Relaxed crystal structures

MgSbF5 (P21/c), relaxed in r2SCAN+rVV10:
{"group": "P2_1/c", "cell": {"a": 5.557, "b": 9.893, "c": 7.998, "beta": 121.52}, "sites": [["Mg", "4e", 0.0296, 0.0245, 0.3093], ["Sb", "4e", 0.4494, 0.725, 0.6731], ["F", "4e", 0.134, 0.6037, 0.0355], ["F", "4e", 0.19, 0.6774, 0.3884], ["F", "4e", 0.2088, 0.5665, 0.6849], ["F", "4e", 0.3121, 0.082, 0.8503], ["F", "4e", 0.3482, 0.1492, 0.4434]]}

MgSbF5 (C2/c), relaxed in r2SCAN+rVV10:
{"group": "C2/c", "cell": {"a": 8.102, "b": 6.698, "c": 7.566, "beta": 109.08}, "sites": [["Mg", "4a", 0, 0, 0], ["Sb", "4e", 0, 0.5055, 0.25], ["F", "4e", 0, 0.9385, 0.25], ["F", "8f", 0.0541, 0.2968, 0.087], ["F", "8f", 0.2501, 0.9353, 0.0812]]}

RbSbF5 (P1), relaxed in r2SCAN+rVV10:
{"group": "P1", "cell": {"a": 4.929, "b": 5.28, "c": 10.034, "alpha": 112.36, "beta": 96.17, "gamma": 84.88}, "sites": [["Rb", "1a", 0, 0, 0], ["Rb", "1a", 0.081, 0.5121, 0.4724], ["Sb", "1a", 0.5065, 0.6842, 0.2109], ["Sb", "1a", 0.5416, 0.2655, 0.7426], ["F", "1a", 0.1621, 0.508, 0.1811], ["F", "1a", 0.2268, 1.0972, 0.6316], ["F", "1a", 0.347, 0.6126, 0.7917], ["F", "1a", 0.2325, 1.0099, 0.2771], ["F", "1a", 0.4229, 0.2299, 0.9091], ["F", "1a", 0.6594, 0.3174, 0.5825], ["F", "1a", 0.5618, 0.7559, 0.4152], ["F", "1a", 0.7425, -0.0731, 0.7063], ["F", "1a", 0.6566, 1.3089, 0.2042], ["F", "1a", 0.8468, 0.4435, 0.8639]]}

Sb(BF4)F4 (P21/c), relaxed in r2SCAN+rVV10:
{"group": "P2_1/c", "cell": {"a": 6.951, "b": 8.08, "c": 10.002, "beta": 102.78}, "sites": [["Sb", "4e", 0.6911, 0.2078, 0.3341], ["B", "4e", 0.1107, 0.3878, 0.3125], ["F", "4e", 0.8859, 0.3697, 0.2785], ["F", "4e", 0.8774, 0.0306, 0.2817], ["F", "4e", 0.5537, 0.3875, 0.3787], ["F", "4e", 0.5382, 0.0381, 0.3781], ["F", "4e", 0.8785, 0.1975, 0.4978], ["F", "4e", 0.5788, 0.2096, 0.1485], ["F", "4e", 0.1691, 0.4342, 0.4418], ["F", "4e", 0.1863, 0.2534, 0.2667]]}

Sb(BF4)F4 (Cmcm), relaxed in r2SCAN:
{"group": "Cmcm", "cell": {"a": 5.933, "b": 13.949, "c": 6.758}, "sites": [["Sb", "4c", 0, 0.1071, 0.25], ["B", "4c", 0, 0.3075, 0.25], ["F", "8f", 0, 0.1213, 0.5237], ["F", "8f", 0, 0.3535, 0.0792], ["F", "8g", 0.189, 0.2316, 0.25], ["F", "8g", 0.2499, 0.0284, 0.25]]}

Sb(BF4)F4 (P21/c), relaxed in r2SCAN:
{"group": "P2_1/c", "cell": {"a": 7.151, "b": 8.178, "c": 10.403, "beta": 101.39}, "sites": [["Sb", "4e", 0.7028, 0.1995, 0.3357], ["B", "4e", 0.1101, 0.3862, 0.3113], ["F", "4e", 0.8941, 0.3586, 0.2801], ["F", "4e", 0.8848, 0.0249, 0.2835], ["F", "4e", 0.5693, 0.3774, 0.3796], ["F", "4e", 0.5532, 0.0311, 0.378], ["F", "4e", 0.8802, 0.19, 0.4918], ["F", "4e", 0.597, 0.2016, 0.1587], ["F", "4e", 0.1609, 0.4391, 0.4331], ["F", "4e", 0.1931, 0.2555, 0.2712]]}
